Relaxed structures from a DFT study of interstitial Rh in RhSi (P213)

They can include metastable forms and reference structures, such as a clean host or a free molecule. Learned potentials proposed many of the starting structures, and made any amorphous part.

A periodic cell (64 Rh and 64 Si atoms), relaxed in r2SCAN:
128
Lattice="9.3657 9.3657 0 9.3657 0 9.3657 9.3657 -9.3657 0" pbc="T T T"
Rh 10.08 -8.651 0.715
Si 10.967 -6.284 0.74
Rh 5.397 -3.968 0.715
Rh 10.08 -3.968 0.715
Rh 14.763 -3.968 0.715
Si 6.284 -1.602 0.74
Si 10.967 -1.602 0.74
Si 15.65 -1.602 0.74
Rh 5.397 0.715 0.715
Rh 10.08 0.715 0.715
Rh 14.763 0.715 0.715
Si 6.284 3.081 0.74
Si 10.967 3.081 0.74
Si 15.65 3.081 0.74
Rh 10.08 5.397 0.715
Si 10.967 7.764 0.74
Rh 8.651 -6.31 1.627
Rh 13.334 -6.31 1.627
Si 7.764 -3.943 1.602
Si 12.447 -3.943 1.602
Rh 3.968 -1.627 1.627
Rh 8.651 -1.627 1.627
Rh 13.334 -1.627 1.627
Rh 18.017 -1.627 1.627
Si 3.081 0.74 1.602
Si 7.764 0.74 1.602
Si 12.447 0.74 1.602
Si 17.13 0.74 1.602
Rh 8.651 3.056 1.627
Rh 13.334 3.056 1.627
Si 7.764 5.423 1.602
Si 12.447 5.423 1.602
Rh 10.992 -5.397 3.056
Rh 15.675 -5.397 3.056
Si 10.106 -3.081 3.081
Si 14.788 -3.081 3.081
Rh 6.31 -0.715 3.056
Rh 10.992 -0.715 3.056
Rh 15.675 -0.715 3.056
Rh 20.358 -0.715 3.056
Si 5.423 1.602 3.081
Si 10.106 1.602 3.081
Si 14.788 1.602 3.081
Si 19.471 1.602 3.081
Rh 10.992 3.968 3.056
Rh 15.675 3.968 3.056
Si 10.106 6.284 3.081
Si 14.788 6.284 3.081
Si 13.309 -5.423 3.943
Si 8.626 -0.74 3.943
Si 13.309 -0.74 3.943
Si 17.992 -0.74 3.943
Si 8.626 3.943 3.943
Si 13.309 3.943 3.943
Si 17.992 3.943 3.943
Si 13.309 8.626 3.943
Rh 12.422 -7.739 3.968
Rh 7.739 -3.056 3.968
Rh 12.422 -3.056 3.968
Rh 17.105 -3.056 3.968
Rh 7.739 1.627 3.968
Rh 12.422 1.627 3.968
Rh 17.105 1.627 3.968
Rh 12.422 6.31 3.968
Rh 14.763 -8.651 5.397
Si 15.65 -6.284 5.423
Rh 10.08 -3.968 5.397
Rh 14.763 -3.968 5.397
Rh 19.446 -3.968 5.397
Si 10.967 -1.602 5.423
Si 15.65 -1.602 5.423
Si 20.333 -1.602 5.423
Rh 10.08 0.715 5.397
Rh 14.763 0.715 5.397
Rh 19.446 0.715 5.397
Si 10.967 3.081 5.423
Si 15.65 3.081 5.423
Si 20.333 3.081 5.423
Rh 14.763 5.397 5.397
Si 15.65 7.764 5.423
Rh 13.334 -6.31 6.31
Rh 18.017 -6.31 6.31
Si 12.447 -3.943 6.284
Si 17.13 -3.943 6.284
Rh 8.651 -1.627 6.31
Rh 13.334 -1.627 6.31
Rh 18.017 -1.627 6.31
Rh 22.7 -1.627 6.31
Si 7.764 0.74 6.284
Si 12.447 0.74 6.284
Si 17.13 0.74 6.284
Si 21.813 0.74 6.284
Rh 13.334 3.056 6.31
Rh 18.017 3.056 6.31
Si 12.447 5.423 6.284
Si 17.13 5.423 6.284
Rh 15.675 -5.397 7.739
Rh 20.358 -5.397 7.739
Rh 10.992 -0.715 7.739
Rh 15.675 -0.715 7.739
Rh 20.358 -0.715 7.739
Rh 25.041 -0.715 7.739
Rh 15.675 3.968 7.739
Rh 20.358 3.968 7.739
Si 14.788 -3.081 7.764
Si 19.471 -3.081 7.764
Si 10.106 1.602 7.764
Si 14.788 1.602 7.764
Si 19.471 1.602 7.764
Si 24.154 1.602 7.764
Si 14.788 6.284 7.764
Si 19.471 6.284 7.764
Si 17.992 -5.423 8.626
Si 13.309 -0.74 8.626
Si 17.992 -0.74 8.626
Si 22.674 -0.74 8.626
Si 13.309 3.943 8.626
Si 17.992 3.943 8.626
Si 22.674 3.943 8.626
Si 17.992 8.626 8.626
Rh 17.105 -7.739 8.651
Rh 12.422 -3.056 8.651
Rh 17.105 -3.056 8.651
Rh 21.787 -3.056 8.651
Rh 12.422 1.627 8.651
Rh 17.105 1.627 8.651
Rh 21.787 1.627 8.651
Rh 17.105 6.31 8.651

A periodic cell (65 Rh and 64 Si atoms), relaxed in r2SCAN:
129
Lattice="9.3657 9.3657 0 9.3657 0 9.3657 9.3657 -9.3657 0" pbc="T T T"
Si 15.194 2.884 0.522
Rh 10.116 -8.753 0.639
Rh 7.579 -5.237 0.552
Si 10.983 -6.275 0.75
Rh 14.768 -3.973 0.721
Rh 10.135 -3.937 0.745
Si 6.233 -1.569 0.696
Rh 14.714 0.631 0.708
Rh 5.402 0.721 0.712
Rh 10.103 0.737 0.701
Si 6.287 3.077 0.736
Si 10.946 3.089 0.728
Rh 10.073 5.4 0.717
Si 10.97 7.74 0.741
Rh 5.271 -3.863 0.763
Si 10.986 -1.606 0.753
Si 15.664 -1.641 0.753
Rh 13.343 -6.329 1.622
Si 12.451 -3.939 1.599
Rh 3.929 -1.6 1.638
Rh 13.331 -1.644 1.636
Rh 18.014 -1.635 1.643
Rh 8.682 -1.527 1.627
Si 3.077 0.728 1.588
Si 12.416 0.711 1.61
Si 17.142 0.723 1.59
Si 7.755 0.761 1.592
Rh 8.652 3.055 1.625
Si 7.762 5.42 1.604
Si 12.392 5.447 1.618
Rh 13.235 3.054 1.656
Si 7.548 -3.487 1.796
Rh 8.983 -6.642 1.957
Rh 15.673 -5.402 3.046
Rh 15.672 -0.713 3.048
Rh 11.095 -5.325 3.09
Si 10.111 -3.089 3.077
Si 14.788 -3.075 3.082
Rh 20.373 -0.766 3.09
Rh 6.305 -0.728 3.053
Rh 10.985 -0.714 3.064
Si 5.431 1.586 3.061
Si 10.104 1.603 3.077
Si 14.796 1.604 3.084
Rh 15.644 3.935 3.108
Rh 10.97 3.98 3.077
Si 10.088 6.276 3.095
Si 14.735 6.28 3.132
Si 19.614 1.459 3.222
Si 13.333 -5.426 3.943
Si 13.312 -0.74 3.938
Rh 7.728 1.604 3.944
Si 8.619 3.953 3.92
Si 13.327 8.608 3.948
Rh 12.473 -7.775 3.981
Rh 17.104 -3.061 3.96
Rh 7.735 -3.007 4.05
Rh 12.433 -3.022 3.991
Si 8.636 -0.709 3.97
Si 17.98 -0.735 3.953
Rh 12.421 1.616 3.959
Si 13.314 3.927 3.96
Si 17.982 3.931 3.957
Rh 12.421 6.295 3.986
Rh 17.032 1.591 4.069
Rh 14.778 -8.671 5.394
Si 15.626 -6.303 5.365
Rh 10.075 -3.965 5.394
Rh 14.755 -3.954 5.38
Rh 19.445 -3.964 5.409
Si 10.964 -1.605 5.42
Si 15.643 -1.588 5.411
Si 20.34 -1.62 5.438
Rh 10.091 0.722 5.394
Rh 14.729 0.689 5.406
Rh 19.483 0.7 5.447
Si 10.996 3.071 5.39
Si 15.646 3.082 5.425
Si 20.345 3.093 5.416
Rh 14.766 5.403 5.417
Si 15.648 7.766 5.443
Rh 18.019 -6.341 6.207
Si 17.089 -3.891 6.25
Rh 13.307 -6.323 6.268
Si 12.438 -3.936 6.269
Rh 8.662 -1.624 6.324
Rh 13.343 -1.636 6.316
Rh 18.03 -1.587 6.281
Rh 22.701 -1.628 6.308
Si 7.78 0.721 6.287
Si 12.447 0.743 6.285
Si 17.134 0.737 6.307
Si 21.83 0.732 6.301
Rh 13.351 3.045 6.304
Rh 18.036 3.059 6.316
Si 12.469 5.425 6.28
Si 17.145 5.409 6.321
Rh 15.57 -5.448 7.61
Rh 20.442 -5.394 7.688
Rh 11.018 -0.725 7.703
Rh 15.661 -0.699 7.729
Rh 25.036 -0.736 7.74
Si 24.158 1.549 7.708
Rh 15.68 3.96 7.741
Rh 20.352 3.969 7.741
Si 14.79 -3.082 7.763
Si 19.524 -3.028 7.766
Rh 20.378 -0.714 7.751
Si 10.103 1.597 7.769
Si 14.782 1.599 7.761
Si 19.487 1.619 7.77
Si 14.796 6.277 7.769
Si 19.474 6.285 7.756
Si 18.188 -5.207 8.167
Rh 17.155 -2.929 8.544
Rh 17.137 -7.793 8.617
Rh 21.809 -3.059 8.644
Rh 12.406 -3.048 8.634
Si 22.672 -0.762 8.622
Si 13.296 -0.731 8.617
Si 18.01 -0.684 8.6
Rh 12.421 1.633 8.646
Rh 17.109 1.634 8.647
Rh 21.801 1.627 8.645
Si 13.348 3.928 8.637
Si 17.996 3.945 8.626
Si 22.642 3.984 8.572
Si 17.991 8.621 8.62
Rh 17.113 6.305 8.654
